Relaxed structures: Hg0.125Zn0.8125Mg0.0625Te/AlSb on GaSb(110)

Each layer is strained to the substrate's lattice, and an alloy is one quasirandom cell.

A superlattice of the two layers (Al32Hg4Mg2Sb32Te32Zn26), relaxed in r2SCAN:
128
Lattice="8.6394 0 0 0 12.218 0 0 0 35.0972" pbc="T T T"
Hg 8.638 0.115 0.921
Zn 4.321 6.117 1.049
Zn 4.322 0.001 1.058
Te 2.157 4.549 1.141
Te 6.478 4.538 1.126
Zn 8.634 6.12 1.052
Te 2.235 10.588 1.141
Te 6.404 10.578 1.128
Te 4.304 1.438 3.298
Zn 2.165 2.978 3.297
Zn 6.451 2.969 3.285
Te 0.006 7.547 3.294
Te 4.313 7.535 3.294
Zn 2.166 9.047 3.288
Zn 6.474 9.044 3.281
Te 8.637 1.514 3.382
Te 6.469 4.603 5.341
Te 6.479 10.656 5.373
Zn 0.034 12.114 5.447
Te 2.175 4.484 5.466
Zn 0.039 6.029 5.459
Zn 4.284 6.041 5.458
Te 2.161 10.55 5.462
Zn 4.286 12.123 5.454
Te 0.097 1.42 7.579
Hg 6.443 3.009 7.638
Zn 2.17 9.03 7.642
Mg 6.473 9.07 7.625
Te 4.214 1.324 7.682
Zn 2.184 2.992 7.654
Te 4.264 7.445 7.678
Te 0.059 7.462 7.679
Te 2.157 4.454 9.872
Zn 0.031 6.02 9.901
Zn 4.285 6.018 9.911
Te 2.255 10.461 9.87
Te 6.374 10.549 9.931
Hg 0.03 12.146 9.94
Zn 4.285 12.121 9.911
Te 6.476 4.561 9.969
Te 4.294 1.446 12.058
Zn 2.167 3 12.075
Zn 6.434 2.994 12.085
Te 0.01 7.548 12.064
Te 4.305 7.519 12.096
Zn 2.168 9.045 12.078
Zn 6.467 9.04 12.072
Te 8.63 1.545 12.212
Te 6.47 4.561 14.188
Zn 0.028 5.996 14.205
Zn 4.291 6.002 14.25
Te 2.158 10.568 14.228
Te 6.479 10.651 14.155
Zn 4.291 12.117 14.205
Te 2.166 4.467 14.261
Zn 0.027 12.115 14.261
Te 0.077 1.399 16.441
Te 4.244 1.396 16.402
Te 0.077 7.521 16.4
Te 4.247 7.536 16.423
Zn 2.162 3.036 16.507
Mg 6.487 9.148 16.459
Zn 2.158 9.187 16.507
Hg 6.477 3.145 16.642
Sb 2.164 4.567 18.621
Sb 2.162 10.687 18.636
Al 0.024 0.018 18.708
Al 4.304 0.018 18.686
Al 0.065 6.163 18.698
Al 4.262 6.163 18.708
Sb 6.484 10.763 18.677
Sb 6.483 4.748 18.806
Sb 0.014 1.611 20.839
Sb 4.313 1.606 20.83
Sb 0.012 7.732 20.85
Al 6.482 3.135 20.904
Al 2.164 3.158 20.868
Sb 4.315 7.733 20.855
Al 2.164 9.275 20.877
Al 6.482 9.275 20.858
Al 4.329 0.097 23.035
Al 8.637 0.096 23.032
Al 0.001 6.203 23.039
Al 4.327 6.203 23.038
Sb 2.164 4.669 23.055
Sb 6.483 4.657 23.082
Sb 2.164 10.784 23.064
Sb 6.483 10.764 23.065
Sb 0.003 1.615 25.218
Sb 4.324 1.608 25.234
Al 2.165 3.152 25.244
Sb 0.003 7.714 25.236
Sb 4.323 7.715 25.23
Al 2.164 9.257 25.246
Al 6.482 3.151 25.268
Al 6.483 9.256 25.255
Al 0.004 0.093 27.396
Al 4.321 0.093 27.427
Sb 2.163 4.66 27.441
Al 0.005 6.205 27.434
Al 4.321 6.206 27.424
Sb 2.161 10.77 27.438
Sb 6.484 10.774 27.441
Sb 6.482 4.666 27.453
Sb 0.003 1.597 29.583
Sb 4.321 1.597 29.627
Al 2.162 3.14 29.63
Al 6.482 3.139 29.634
Sb 0.003 7.717 29.629
Sb 4.321 7.737 29.6
Al 2.157 9.267 29.638
Al 6.486 9.267 29.637
Al 0.003 0.079 31.764
Al 4.319 0.1 31.832
Sb 2.172 4.679 31.808
Sb 6.469 4.683 31.804
Al 0.002 6.214 31.83
Al 4.319 6.226 31.782
Sb 6.476 10.764 31.846
Sb 2.166 10.761 31.851
Sb 8.638 1.705 33.848
Al 2.207 3.135 33.972
Al 6.43 3.136 33.961
Sb 4.319 7.628 34.026
Al 2.174 9.167 33.993
Al 6.464 9.167 33.983
Sb 4.32 1.549 34.059
Sb 8.638 7.662 34.056
